Relaxed crystal structures

Na2Sr2PbO5 (C2/m), relaxed in r2SCAN:
{"group": "C2/m", "cell": {"a": 11.828, "b": 3.491, "c": 8.607, "beta": 122.63}, "sites": [["Pb", "2a", 0, 0, 0], ["Sr", "4i", 0.5984, 0, 0.4109], ["Na", "4i", 0.2075, 0, 0.8103], ["O", "4i", 0.5843, 0, 0.9193], ["O", "4i", 0.1814, 0, 0.2757], ["O", "2c", 0, 0, 0.5]]}

Na2Sr2PbO5 (C2/m), relaxed in r2SCAN:
{"group": "C2/m", "cell": {"a": 6.13, "b": 17.134, "c": 6.103, "beta": 110.36}, "sites": [["Pb", "4g", 0, 0.0954, 0], ["Sr", "4g", 0, 0.306, 0], ["Sr", "4h", 0, 0.1976, 0.5], ["Na", "4h", 0, 0.4112, 0.5], ["Na", "2b", 0, 0.5, 0], ["Na", "2c", 0, 0, 0.5], ["O", "4i", 0.2227, 0, 0.2199], ["O", "8j", 0.7875, 0.0997, 0.218], ["O", "8j", 0.2395, 0.1917, 0.2419]]}

Na2Sr2PbO5 (C2), relaxed in r2SCAN:
{"group": "I2", "cell": {"a": 8.155, "b": 4.898, "c": 7.553, "beta": 87.74}, "sites": [["Pb", "2a", 0, 0.09, 0], ["O", "2a", 0, 0.5563, 0], ["Sr", "4c", 0.2016, 0.0749, 0.4143], ["Na", "4c", 0.6211, 0.0757, 0.2097], ["O", "4c", 0.2541, 0.0727, 0.0811], ["O", "4c", 0.9186, 0.0705, 0.278]]}

Na2Sr2PbO5 (P-1), relaxed in r2SCAN:
{"group": "P-1", "cell": {"a": 6.076, "b": 6.951, "c": 7.735, "alpha": 75.51, "beta": 74.57, "gamma": 72.86}, "sites": [["Pb", "2i", 0.887, 0.8542, 0.2052], ["Sr", "2i", 0.9076, 0.3375, 0.2052], ["Sr", "2i", 0.3188, 0.4427, 0.3846], ["Na", "2i", 0.4821, 0.7719, 0.0094], ["Na", "2i", 0.3061, 0.9511, 0.394], ["O", "2i", 0.1721, 0.0409, 0.0831], ["O", "2i", 0.6186, 0.1251, 0.2881], ["O", "2i", 0.1605, 0.585, 0.1102], ["O", "2i", 0.6209, 0.6605, 0.2928], ["O", "2i", 0.9926, 0.7551, 0.4747]]}

K2Sr2PbO5 (C2/m), relaxed in r2SCAN:
{"group": "C2/m", "cell": {"a": 12.614, "b": 3.524, "c": 8.767, "beta": 121.85}, "sites": [["Pb", "2a", 0, 0, 0], ["Sr", "4i", 0.6004, 0, 0.4134], ["K", "4i", 0.2036, 0, 0.8172], ["O", "4i", 0.5695, 0, 0.9096], ["O", "4i", 0.1709, 0, 0.2755], ["O", "2c", 0, 0, 0.5]]}

K2Sr2ThO5 (C2/m), relaxed in r2SCAN:
{"group": "C2/m", "cell": {"a": 12.649, "b": 3.674, "c": 8.935, "beta": 121.5}, "sites": [["Th", "2a", 0, 0, 0], ["Sr", "4i", 0.6026, 0, 0.4184], ["K", "4i", 0.2, 0, 0.8082], ["O", "4i", 0.5698, 0, 0.9086], ["O", "4i", 0.1728, 0, 0.2853], ["O", "2c", 0, 0, 0.5]]}

Na2Sr2PbO5 (Cm), relaxed in r2SCAN:
{"group": "Im", "cell": {"a": 7.722, "b": 4.915, "c": 7.834, "beta": 90.67}, "sites": [["Pb", "2a", 0, 0, 0], ["Sr", "2a", 0.1821, 0, 0.4016], ["Sr", "2a", 0.5853, 0, 0.2009], ["Na", "2a", 0.777, 0, 0.6088], ["Na", "2a", 0.3846, 0, 0.7921], ["O", "2a", 0.492, 0, 0.4999], ["O", "2a", 0.268, 0, 0.0862], ["O", "2a", 0.9029, 0, 0.2581], ["O", "2a", 0.7273, 0, 0.9133], ["O", "2a", 0.0742, 0, 0.7262]]}

Na2Sr2PbO5 (P-1), relaxed in r2SCAN:
{"group": "P-1", "cell": {"a": 6.161, "b": 5.987, "c": 9.273, "alpha": 101.75, "beta": 69.5, "gamma": 81.66}, "sites": [["Pb", "2i", 0.8979, -0.0097, 0.1965], ["Sr", "1d", 0.5, 0, 0], ["Sr", "1h", 0.5, 0.5, 0.5], ["Sr", "2i", 0.71, 0.0017, 0.602], ["Na", "2i", 0.7237, 0.4813, 0.0924], ["Na", "2i", 0.0745, 0.4948, 0.275], ["O", "2i", 0.0907, 0.2138, 0.039], ["O", "2i", 0.5482, 0.2193, 0.2436], ["O", "2i", 0.2421, 0.7729, 0.1575], ["O", "2i", 0.704, 0.7656, 0.3377], ["O", "2i", 0.9033, 0.2286, 0.4137]]}
